Relaxed point defects in Mg4ZrN4 (P-1)

Each is one defect in a periodic cell, named by the atoms that it adds and removes. Nearby atoms may have rearranged, and its site needn't be the most stable one. Unless it was free, the lattice is the bulk crystal's, which may come from another functional.

One interstitial S atom (Mg32N32SZr8), relaxed in r2SCAN with the lattice free:
73
Lattice="9.0083 -5.2799 0.061 6.4093 2.7473 -7.9992 19.6918 7.9333 -7.9906" pbc="T T T"
Mg 29.236 7.97 -15.487
N 25.388 9.27 -15.036
Zr 28.348 5.659 -13.835
Mg 26.237 7.891 -13.73
N 24.57 6.625 -13.523
Mg 19.978 5.21 -11.963
Mg 25.375 5.322 -11.95
Mg 23.809 8.051 -11.972
N 21.773 8.155 -12.023
Mg 27.082 2.242 -11.867
N 25.25 3.209 -11.945
N 22.054 4.796 -11.928
S 28.392 4.218 -11.837
N 27.404 5.707 -11.821
N 22.512 1.472 -10.407
N 24.668 6.722 -10.411
N 19.114 6.572 -10.329
Mg 20.838 0.154 -10.248
Zr 18.7 2.507 -10.249
Zr 24.284 2.546 -10.217
Mg 17.359 5.371 -10.19
Mg 22.963 5.48 -10.241
Zr 20.823 7.794 -10.22
N 12.618 4.024 -8.957
N 18.098 3.965 -8.892
N 23.803 4.049 -8.933
N 19.735 1.342 -8.798
N 25.304 1.364 -8.771
N 21.898 6.654 -8.802
N 14.196 1.414 -8.668
Mg 21.62 2.446 -8.664
Mg 10.581 2.547 -8.668
Mg 16.19 2.604 -8.562
Mg 14.404 5.427 -8.566
Mg 19.935 5.405 -8.572
Mg 27.203 2.411 -8.538
Mg 17.898 0.16 -8.438
Mg 20.682 -0.059 -7.435
Mg 13.481 2.903 -7.36
Mg 17.221 5.207 -7.397
Mg 15.164 -0.022 -7.291
Mg 18.937 2.83 -7.33
Mg 7.915 2.948 -7.346
Mg 24.574 2.855 -7.344
N 20.894 4.004 -7.272
N 9.829 4.024 -7.158
N 15.346 4.034 -7.169
N 13.212 -1.277 -7.124
N 11.293 1.276 -7.076
N 22.428 1.302 -7.065
N 16.984 1.387 -6.977
Zr 10.835 2.761 -5.787
Zr 14.25 -2.428 -5.673
Mg 12.124 -0.104 -5.708
Zr 16.367 2.877 -5.672
Mg 14.207 5.173 -5.732
N 10.399 -1.305 -5.604
Mg 17.757 -0.055 -5.64
N 16.031 -1.332 -5.515
N 12.636 3.737 -5.533
Mg 11.248 -2.797 -3.952
Mg 15.2 0.019 -3.958
Mg 9.537 0.098 -3.985
N 13.137 0.417 -4.014
N 7.463 0.635 -4.035
N 10.003 2.243 -3.961
Mg 7.931 2.64 -4.011
N 13.33 -3.038 -3.928
N 10.505 -1.194 -2.443
Zr 6.784 -0.236 -2.276
Mg 8.936 -2.378 -1.971
N 9.737 -3.885 -0.802
Mg 5.907 -2.572 -0.507
